Relaxed structures from a DFT study of Mg on Zr's site in HfZrO4 (P21)

They can include metastable forms and reference structures, such as a clean host or a free molecule. Learned potentials proposed many of the starting structures, and made any amorphous part.

A periodic cell (Hf16MgO64Zr15), relaxed in HSE06:
96
Lattice="-0.0046 0 10.5321 10.0993 0 5.2652 -0.0023 10.1551 5.266" pbc="T T T"
O 2.161 0.566 1.918
Mg 0.925 2.369 2.463
O 0.197 6.382 3.839
O 0.139 1.259 3.907
O 5.246 1.273 3.888
O 0.118 3.868 4.132
O 2.847 0.818 4.529
O 2.853 5.768 4.481
O 7.917 0.735 4.559
Hf 3.942 2.443 5.244
Hf 1.153 0.053 5.411
Hf 1.169 5.089 5.417
O 7.186 3.233 5.944
O 2.222 3.282 5.893
O 2.168 8.277 5.944
O 4.893 1.23 6.517
O 9.866 1.241 6.467
O 4.854 6.314 6.463
O 4.87 3.772 6.74
O 7.224 0.696 7.201
O 2.217 0.781 7.169
O 2.181 5.783 7.189
O 7.211 5.761 7.179
Zr 1.185 7.622 7.725
Zr 6.234 7.591 7.748
Zr 6.281 2.526 7.755
Zr 1.185 2.553 7.752
Zr 8.94 0.016 8.078
Zr 3.855 5.084 8.096
Zr 8.96 5.058 8.065
Zr 3.835 10.152 8.063
O 7.945 3.243 8.596
O 2.875 8.316 8.618
O 7.913 8.351 8.611
O 2.85 3.279 8.723
O 0.183 1.305 9.126
O 5.234 1.263 9.138
O 5.217 6.336 9.122
O 0.17 6.354 9.137
O 5.277 3.796 9.332
O 0.193 8.886 9.324
O 0.215 3.814 9.353
O 5.223 8.873 9.351
O 7.884 0.73 9.836
O 2.853 0.771 9.832
O 2.837 5.818 9.83
O 7.914 5.835 9.807
Hf 3.982 2.508 10.349
Hf 8.949 2.54 10.372
Hf 3.846 7.62 10.373
Hf 8.942 7.619 10.354
Hf 1.18 0.002 10.743
Hf 1.104 5.144 10.734
Hf 6.268 5.078 10.701
Hf 6.261 10.119 10.699
O 7.25 8.336 11.24
O 2.202 8.445 11.239
O 7.271 3.286 11.255
O 2.377 3.382 11.495
O 9.905 6.344 11.744
O 4.878 6.354 11.734
O 4.867 1.262 11.761
O 9.919 1.295 11.776
O 4.94 3.829 11.938
O 9.913 8.871 11.947
O 9.955 3.816 11.998
O 4.878 8.878 11.972
O 2.198 5.954 12.378
O 7.221 0.735 12.466
O 7.236 5.809 12.457
Zr 6.231 2.534 13.016
O 2.612 3.392 12.954
Zr 6.249 7.632 13.01
Zr 1.166 7.68 12.989
Zr 3.875 5.172 13.226
Zr 8.913 5.085 13.342
Zr 8.919 0.023 13.351
Zr 3.854 10.132 13.359
O 7.88 3.3 13.913
O 7.924 8.341 13.89
O 2.871 8.352 13.888
O 5.248 6.343 14.374
O 4.988 3.791 14.587
O 0.177 8.915 14.582
O 5.226 8.877 14.615
O 7.893 5.816 15.105
Hf 3.867 7.581 15.634
Hf 8.908 7.638 15.625
Hf 8.944 2.553 15.664
Hf 6.207 5.048 15.97
Hf 6.234 10.127 15.991
O 7.231 8.345 16.522
O 9.897 6.399 17.018
O 9.889 3.849 17.153
O 4.858 8.859 17.229
O 9.906 8.928 17.195

A periodic cell (Hf16MgO64Zr15, charge -1, net moment 1 μB), relaxed in HSE06:
96
Lattice="-0.0046 0 10.5321 10.0993 0 5.2652 -0.0023 10.1551 5.266" pbc="T T T"
O 2.195 0.615 1.905
Mg 1.123 2.406 2.369
O 2.745 3.281 3.349
O 5.229 1.283 3.846
O 0.195 6.386 3.843
O 0.177 1.295 3.874
O 0.09 3.898 4.134
O 7.902 0.738 4.544
O 2.87 5.784 4.541
O 2.889 0.719 4.567
Hf 3.911 2.498 5.137
Hf 1.164 0.048 5.402
Hf 1.157 5.093 5.42
O 2.199 3.273 5.887
O 2.174 8.296 5.949
O 7.207 3.244 5.963
O 9.885 1.239 6.454
O 4.87 1.259 6.475
O 4.866 6.335 6.464
O 4.866 3.793 6.712
O 2.179 0.747 7.175
O 7.224 0.714 7.193
O 2.171 5.784 7.193
O 7.227 5.786 7.191
Zr 1.171 2.548 7.744
Zr 1.18 7.613 7.732
Zr 6.244 7.606 7.736
Zr 6.236 2.528 7.756
Zr 3.856 -0.001 8.066
Zr 8.961 0.049 8.064
Zr 3.857 5.084 8.081
Zr 8.962 5.056 8.055
Zr 3.849 10.148 8.057
O 2.87 3.258 8.592
O 7.898 3.267 8.61
O 2.887 8.305 8.599
O 7.926 8.355 8.601
O 0.178 1.294 9.117
O 5.222 1.256 9.108
O 5.225 6.344 9.11
O 0.165 6.357 9.112
O 0.2 3.815 9.328
O 0.198 8.898 9.315
O 5.24 8.879 9.336
O 5.216 3.81 9.364
O 2.844 0.742 9.811
O 7.893 0.745 9.814
O 2.851 5.81 9.829
O 7.892 5.848 9.817
Hf 8.946 2.549 10.343
Hf 8.931 7.623 10.348
Hf 3.844 2.535 10.383
Hf 3.86 7.614 10.361
Hf 1.175 0.001 10.73
Hf 6.228 0 10.7
Hf 6.246 5.076 10.701
Hf 6.243 10.143 10.7
Hf 1.179 5.036 10.755
O 2.194 8.388 11.231
O 7.248 8.354 11.238
O 2.238 3.315 11.277
O 7.251 3.291 11.254
O 4.864 1.276 11.733
O 4.872 6.35 11.735
O 9.902 6.352 11.733
O 9.906 1.295 11.753
O 9.919 8.874 11.947
O 4.865 3.807 12.004
O 9.948 3.819 11.982
O 4.878 8.884 11.959
O 7.22 0.732 12.45
O 7.226 5.808 12.465
O 2.2 5.866 12.45
Zr 6.244 2.545 13.011
Zr 6.257 7.638 13.003
Zr 1.172 7.662 12.98
Zr 8.917 0.026 13.334
Zr 3.882 5.148 13.309
Zr 8.922 5.086 13.34
O 7.915 3.282 13.895
O 2.88 8.339 13.875
O 7.933 8.35 13.877
O 5.234 6.361 14.373
O 5.175 3.815 14.606
O 0.179 8.914 14.576
O 5.231 8.888 14.599
O 7.899 5.818 15.099
Hf 3.872 7.607 15.633
Hf 8.929 7.623 15.622
Hf 8.944 2.554 15.665
Hf 6.229 5.055 15.982
O 7.24 8.35 16.505
O 9.93 6.378 17.014
O 9.855 3.831 17.167
O 4.866 8.873 17.213
O 9.91 8.918 17.191

A periodic cell (Hf16MgO64Zr15, charge -2), relaxed in HSE06:
96
Lattice="-0.0046 0 10.5321 10.0993 0 5.2652 -0.0023 10.1551 5.266" pbc="T T T"
O 2.198 0.618 1.903
Mg 1.252 2.444 2.431
Zr 3.852 0.001 2.787
O 2.876 3.279 3.376
O 5.232 1.271 3.845
O 0.181 6.385 3.835
O 0.187 1.297 3.884
O 0.076 3.898 4.143
O 2.879 0.71 4.568
O 7.897 0.74 4.552
O 2.851 5.815 4.568
Hf 3.834 2.544 5.054
Hf 1.153 0.048 5.408
Hf 6.223 0.005 5.438
Hf 1.159 5.071 5.423
O 2.171 8.306 5.948
O 2.173 3.27 5.986
O 7.222 3.263 5.969
O 9.892 1.243 6.468
O 4.852 1.269 6.472
O 4.86 6.349 6.463
O 4.859 3.815 6.683
O 2.158 0.726 7.187
O 7.221 0.722 7.188
O 2.161 5.788 7.202
O 7.221 5.789 7.191
Zr 6.218 2.538 7.727
Zr 1.179 2.556 7.75
Zr 1.183 7.617 7.726
Zr 6.238 7.609 7.733
Zr 3.856 0.016 8.057
Zr 8.961 0.06 8.062
Zr 8.954 5.046 8.052
Zr 3.851 5.08 8.069
O 2.885 3.253 8.598
O 7.888 3.255 8.607
O 2.885 8.307 8.593
O 7.921 8.355 8.597
O 0.176 1.291 9.134
O 5.229 1.263 9.111
O 5.217 6.345 9.097
O 0.161 6.36 9.109
O 0.201 3.819 9.327
O 5.222 3.812 9.341
O 0.191 8.899 9.312
O 5.236 8.877 9.334
O 7.901 0.731 9.818
O 2.849 0.75 9.812
O 2.847 5.816 9.823
O 7.886 5.85 9.816
Hf 8.942 2.547 10.342
Hf 3.846 2.549 10.389
Hf 3.858 7.608 10.366
Hf 8.917 7.621 10.351
Hf 1.174 0.014 10.735
Hf 6.224 0 10.693
Hf 6.234 5.076 10.699
Hf 1.179 5.04 10.754
O 2.24 3.334 11.244
O 2.181 8.376 11.224
O 7.235 8.352 11.234
O 7.257 3.285 11.251
O 4.868 1.273 11.731
O 4.877 6.349 11.709
O 9.903 6.347 11.726
O 9.895 1.294 11.765
O 9.915 8.877 11.948
O 4.901 3.808 11.964
O 9.927 3.817 11.987
O 4.866 8.886 11.957
O 7.218 0.719 12.449
O 7.23 5.801 12.46
O 2.18 5.86 12.457
Zr 6.247 2.547 13.011
Zr 6.23 7.611 13
Zr 1.167 7.656 12.982
Zr 8.914 0.03 13.346
Zr 3.803 5.01 13.337
Zr 8.919 5.081 13.336
O 7.934 3.263 13.892
O 7.921 8.344 13.867
O 2.865 8.357 13.87
O 5.204 6.337 14.365
O 5.252 3.802 14.599
O 0.173 8.912 14.583
O 5.229 8.884 14.589
O 7.896 5.822 15.093
Hf 3.861 7.603 15.612
Hf 8.92 7.627 15.612
Hf 8.955 2.555 15.682
Hf 6.22 5.07 15.971
O 7.231 8.344 16.497
O 9.912 6.381 17.005
O 9.871 3.837 17.176
O 4.867 8.881 17.209
O 9.903 8.92 17.193

A periodic cell (Hf16MgO64Zr15), relaxed in DD-RSH-CAM:
96
Lattice="-0.0046 0 10.5321 10.0993 0 5.2652 -0.0023 10.1551 5.266" pbc="T T T"
O 2.19 0.598 1.893
Mg 0.938 2.341 2.444
O 0.178 6.376 3.819
O 0.128 1.252 3.886
O 5.23 1.269 3.869
O 0.094 3.871 4.154
O 2.833 0.834 4.512
O 7.899 0.753 4.544
Hf 3.939 2.43 5.254
Hf 1.161 0.042 5.408
Hf 1.173 5.077 5.419
O 2.238 3.299 5.903
O 7.202 3.246 5.966
O 2.185 8.29 5.962
O 4.87 6.304 6.445
O 4.911 1.217 6.504
O 9.883 1.229 6.452
O 4.882 3.759 6.759
O 7.248 0.719 7.191
O 2.241 0.811 7.153
O 2.203 5.807 7.174
O 7.228 5.779 7.169
Zr 1.189 7.607 7.733
Zr 1.188 2.541 7.762
Zr 6.283 2.512 7.763
Zr 6.241 7.579 7.755
Zr 8.939 0.005 8.074
Zr 8.956 5.043 8.063
Zr 3.85 5.071 8.091
Zr 3.834 10.143 8.063
O 7.923 3.267 8.613
O 2.852 8.347 8.633
O 7.891 8.376 8.63
O 2.834 3.299 8.729
O 0.168 1.295 9.105
O 5.215 1.253 9.12
O 0.155 6.343 9.12
O 5.199 6.328 9.1
O 0.177 8.879 9.345
O 0.195 3.807 9.369
O 5.261 3.788 9.351
O 5.208 8.865 9.375
O 2.836 0.785 9.814
O 7.865 0.751 9.819
O 2.813 5.84 9.804
O 7.892 5.854 9.792
Hf 3.974 2.49 10.348
Hf 8.944 2.526 10.372
Hf 3.834 7.607 10.375
Hf 8.936 7.605 10.357
Hf 1.106 5.134 10.73
Hf 6.273 5.062 10.703
Hf 6.266 10.106 10.699
O 7.295 3.305 11.273
O 7.271 8.356 11.264
O 2.223 8.466 11.259
O 2.39 3.418 11.474
O 4.888 1.255 11.745
O 4.887 6.341 11.72
O 9.921 6.339 11.727
O 9.939 1.29 11.757
O 4.957 3.816 11.966
O 9.974 3.808 12.021
O 4.897 8.864 12.001
O 9.934 8.861 11.972
O 7.253 5.829 12.446
O 2.217 5.98 12.359
O 7.243 0.757 12.454
O 2.585 3.413 12.911
Zr 6.24 2.521 13.022
Zr 6.256 7.619 13.019
Zr 1.169 7.67 12.996
Zr 3.876 5.167 13.214
Zr 8.915 0.012 13.347
Zr 8.91 5.071 13.336
Zr 3.85 10.122 13.349
O 7.858 3.324 13.929
O 2.849 8.375 13.904
O 7.903 8.366 13.907
O 5.232 6.338 14.354
O 4.967 3.793 14.61
O 0.158 8.907 14.601
O 5.208 8.874 14.637
O 2.832 5.782 14.994
O 7.876 5.833 15.089
Hf 3.861 7.567 15.633
Hf 8.9 7.625 15.629
Hf 8.937 2.541 15.668
Hf 6.212 5.034 15.967
Hf 1.188 10.138 16.009
Hf 6.241 10.113 15.992
O 7.249 8.359 16.541
O 9.914 6.392 17.004
O 9.9 3.834 17.171
O 9.922 8.921 17.22
O 4.875 8.85 17.256

A periodic cell (Hf16MgO64Zr15, charge -1, net moment 1 μB), relaxed in DD-RSH-CAM:
96
Lattice="-0.0046 0 10.5321 10.0993 0 5.2652 -0.0023 10.1551 5.266" pbc="T T T"
O 2.218 0.64 1.886
Mg 1.127 2.383 2.357
O 2.735 3.284 3.344
O 5.209 1.279 3.823
O 0.177 6.381 3.822
O 0.159 1.289 3.855
O 0.068 3.901 4.16
O 7.884 0.759 4.529
O 2.855 5.796 4.523
O 2.874 0.733 4.553
Hf 3.901 2.484 5.143
Hf 1.169 0.035 5.402
Hf 1.161 5.083 5.426
O 2.213 3.291 5.905
O 7.226 3.262 5.98
O 2.19 8.314 5.964
O 9.899 1.225 6.437
O 4.882 6.326 6.444
O 4.887 1.251 6.457
O 4.883 3.786 6.733
O 7.246 0.735 7.179
O 2.2 0.77 7.159
O 2.193 5.808 7.179
O 7.247 5.807 7.179
Zr 1.177 2.537 7.75
Zr 1.183 7.6 7.737
Zr 6.249 7.594 7.74
Zr 6.241 2.515 7.756
Zr 8.959 0.038 8.062
Zr 8.958 5.041 8.053
Zr 3.853 5.069 8.079
Zr 3.845 10.136 8.054
O 2.852 3.279 8.604
O 7.877 3.289 8.626
O 2.865 8.329 8.614
O 7.904 8.377 8.618
O 5.207 1.249 9.086
O 0.159 1.287 9.095
O 5.206 6.338 9.087
O 0.142 6.354 9.088
O 0.182 3.809 9.347
O 0.181 8.891 9.335
O 5.203 3.802 9.383
O 5.224 8.873 9.358
O 2.828 0.759 9.793
O 7.874 0.765 9.798
O 2.832 5.829 9.811
O 7.872 5.867 9.804
Hf 8.939 2.536 10.345
Hf 3.841 2.522 10.379
Hf 3.853 7.602 10.363
Hf 8.926 7.611 10.351
Hf 6.25 5.065 10.7
Hf 6.248 10.131 10.698
Hf 1.186 5.02 10.751
O 2.211 8.405 11.247
O 2.255 3.329 11.278
O 7.268 3.31 11.27
O 7.266 8.374 11.255
O 4.882 1.27 11.713
O 9.923 1.29 11.735
O 4.884 6.341 11.718
O 9.916 6.347 11.715
O 4.883 3.799 12.026
O 9.966 3.814 12.006
O 4.896 8.877 11.983
O 9.939 8.868 11.97
O 7.241 0.752 12.437
O 2.219 5.882 12.435
O 7.245 5.829 12.452
Zr 6.249 2.531 13.015
Zr 1.175 7.649 12.984
Zr 6.262 7.627 13.007
Zr 8.913 0.013 13.332
Zr 3.884 5.142 13.301
Zr 8.917 5.074 13.337
Zr 3.849 10.142 13.327
O 7.892 3.304 13.911
O 2.859 8.358 13.889
O 7.912 8.372 13.892
O 5.216 6.357 14.351
O 5.155 3.812 14.628
O 0.162 8.906 14.595
O 5.213 8.883 14.619
O 7.881 5.837 15.084
Hf 3.866 7.594 15.635
Hf 8.923 7.611 15.624
Hf 8.942 2.542 15.669
Hf 6.237 5.041 15.983
Hf 1.182 10.144 15.994
Hf 6.231 10.141 15.966
O 7.257 8.367 16.522
O 9.948 6.369 16.995
O 9.874 3.82 17.189
O 4.883 8.866 17.236
O 9.926 8.911 17.214

A periodic cell (Hf16MgO64Zr15, charge -2), relaxed in DD-RSH-CAM:
96
Lattice="-0.0046 0 10.5321 10.0993 0 5.2652 -0.0023 10.1551 5.266" pbc="T T T"
O 2.225 0.643 1.883
Mg 1.256 2.427 2.428
O 2.852 3.299 3.395
O 5.214 1.264 3.82
O 0.162 6.376 3.811
O 0.169 1.288 3.864
O 0.05 3.901 4.171
O 7.879 0.763 4.536
O 2.861 0.727 4.552
O 2.83 5.835 4.551
Hf 3.827 2.529 5.056
Hf 1.157 0.035 5.405
Hf 1.166 5.056 5.424
O 2.192 3.29 6.005
O 7.24 3.283 5.986
O 2.191 8.325 5.965
O 9.906 1.228 6.447
O 4.872 1.262 6.45
O 4.879 6.341 6.441
O 4.877 3.808 6.709
O 7.244 0.746 7.172
O 2.182 0.75 7.17
O 2.185 5.812 7.186
O 7.243 5.813 7.174
Zr 6.223 2.523 7.729
Zr 1.187 7.603 7.728
Zr 6.242 7.595 7.734
Zr 1.182 2.541 7.753
Zr 8.95 5.031 8.047
Zr 3.844 10.144 8.049
Zr 3.853 0.002 8.053
Zr 8.961 0.049 8.061
Zr 3.848 5.066 8.068
O 2.862 3.277 8.616
O 7.863 3.282 8.624
O 2.861 8.332 8.609
O 7.898 8.379 8.614
O 0.159 1.282 9.111
O 5.212 1.254 9.086
O 5.199 6.338 9.073
O 0.141 6.354 9.083
O 0.183 3.811 9.349
O 0.172 8.89 9.334
O 5.203 3.805 9.363
O 5.217 8.869 9.356
O 2.831 0.77 9.793
O 7.881 0.75 9.801
O 2.826 5.834 9.807
O 7.865 5.87 9.799
Hf 8.935 2.531 10.343
Hf 3.845 2.533 10.39
Hf 3.851 7.594 10.366
Hf 8.913 7.607 10.352
Hf 1.182 0.002 10.736
Hf 6.239 5.061 10.698
Hf 6.227 10.146 10.701
Hf 1.182 5.024 10.756
O 2.199 8.398 11.24
O 7.254 8.373 11.249
O 7.276 3.305 11.269
O 2.267 3.355 11.26
O 4.891 1.267 11.708
O 9.914 1.286 11.745
O 4.899 6.345 11.685
O 9.922 6.339 11.704
O 4.918 3.801 11.989
O 9.945 3.809 12.012
O 4.884 8.878 11.98
O 9.934 8.869 11.972
O 7.243 0.744 12.434
O 7.253 5.825 12.444
O 2.204 5.881 12.44
Zr 6.25 2.533 13.014
Zr 1.171 7.639 12.983
Zr 6.235 7.598 13.003
Zr 8.911 0.016 13.345
Zr 3.796 4.993 13.337
Zr 8.915 5.066 13.334
O 7.911 3.288 13.909
O 2.842 8.38 13.884
O 7.899 8.369 13.882
O 5.186 6.33 14.34
O 5.231 3.793 14.621
O 0.155 8.904 14.605
O 5.21 8.877 14.61
O 7.875 5.842 15.075
Hf 3.856 7.589 15.612
Hf 8.914 7.613 15.613
Hf 8.954 2.541 15.688
Hf 6.224 5.055 15.968
Hf 6.228 10.14 15.958
O 7.251 8.364 16.514
O 9.931 6.375 16.982
O 9.887 3.829 17.198
O 4.886 8.873 17.233
O 9.921 8.912 17.218
